Relaxed surfaces of Na3AlAs2 (Ibam)

Miller indices refer to the conventional cell with roughly a = 6.8 Å, b = 13.5 Å, c = 6.2 Å. A slab's termination, or an adsorbate's site, needn't be the most stable one. Unless it was free, the lattice is the bulk crystal's, which may come from another functional.

A (010) slab with C added as an adsorbate (4 Al, 8 As, 1 C and 12 Na atoms), relaxed in RPBE with the first 16 atoms held:
25
Lattice="6.3184 0 0 0 7.1406 0 0 0 26.9862" pbc="T T F"
Na 0 2.22 6.351
Na 3.159 4.92 6.351
As 3.159 2.153 7.334
As 0 4.987 7.334
Na 1.58 0 8.804
Na 4.739 0 8.804
Al 1.58 3.57 8.797
Al 4.739 3.57 8.797
As 0 2.133 10.203
As 3.159 5.007 10.203
Na 3.159 2.289 11.422
Na 0 4.852 11.422
Na 0 1.282 13.065
Na 3.159 5.859 13.065
As 3.159 1.437 14.283
As 0 5.704 14.283
Na 1.672 3.604 15.553
Al 1.72 7.032 15.686
Al 4.59 7.048 15.74
Na 4.718 3.372 15.932
C 5.178 1.151 17.163
As 3.143 5.524 17.23
As 0.665 1.434 17.407
Na 6.301 5.654 17.983
Na 3.256 1.139 18.6

A (010) slab with C added as an adsorbate (4 Al, 8 As, 1 C and 12 Na atoms), relaxed in RPBE with the first 16 atoms held:
25
Lattice="6.3184 0 0 0 7.1406 0 0 0 26.9862" pbc="T T F"
Na 0 2.22 6.351
Na 3.159 4.92 6.351
As 3.159 2.153 7.334
As 0 4.987 7.334
Na 1.58 0 8.804
Na 4.739 0 8.804
Al 1.58 3.57 8.797
Al 4.739 3.57 8.797
As 0 2.133 10.203
As 3.159 5.007 10.203
Na 3.159 2.289 11.422
Na 0 4.852 11.422
Na 0 1.282 13.065
Na 3.159 5.859 13.065
As 3.159 1.437 14.283
As 0 5.704 14.283
Na 4.641 3.627 15.709
Al 4.601 6.98 15.673
Al 1.692 7.054 15.668
Na 1.491 3.565 15.932
As 6.29 1.147 17.08
As 3.087 5.774 17.275
C 5.935 2.807 17.782
Na 3.512 1.634 18.224
Na 6.129 5.234 18.225

A (010) slab with C added as an adsorbate (4 Al, 8 As, 1 C and 12 Na atoms, net moment 2 μB), relaxed in RPBE with the first 16 atoms held:
25
Lattice="6.3184 0 0 0 7.1406 0 0 0 26.9862" pbc="T T F"
Na 0 2.22 6.351
Na 3.159 4.92 6.351
As 3.159 2.153 7.334
As 0 4.987 7.334
Na 1.58 0 8.804
Na 4.739 0 8.804
Al 1.58 3.57 8.797
Al 4.739 3.57 8.797
As 0 2.133 10.203
As 3.159 5.007 10.203
Na 3.159 2.289 11.422
Na 0 4.852 11.422
Na 0 1.282 13.065
Na 3.159 5.859 13.065
As 3.159 1.437 14.283
As 0 5.704 14.283
Na 4.653 3.633 15.697
Al 4.668 7.03 15.67
Al 1.645 7.063 15.671
Na 1.451 3.554 15.903
As 3.114 5.76 17.185
As 0.013 1.053 17.383
C 5.983 2.868 17.71
Na 3.415 1.502 18.184
Na 6.049 5.263 18.289

A (010) slab (4 Al, 8 As and 12 Na atoms), relaxed in RPBE with the first 16 atoms held:
24
Lattice="6.3184 0 0 0 7.1406 0 0 0 26.9862" pbc="T T F"
Na 0 2.22 6.351
Na 3.159 4.92 6.351
As 3.159 2.153 7.334
As 0 4.987 7.334
Na 1.58 0 8.804
Na 4.739 0 8.804
Al 1.58 3.57 8.797
Al 4.739 3.57 8.797
As 0 2.133 10.203
As 3.159 5.007 10.203
Na 3.159 2.289 11.422
Na 0 4.852 11.422
Na 0 1.282 13.065
Na 3.159 5.859 13.065
As 3.159 1.437 14.283
As 0 5.704 14.283
Al 1.583 0 15.691
Al 4.743 0 15.692
Na 1.587 3.574 15.681
Na 4.743 3.562 15.68
As 0.009 1.412 17.165
As 3.165 5.725 17.152
Na 3.186 1.35 18.137
Na 0.01 5.771 18.129
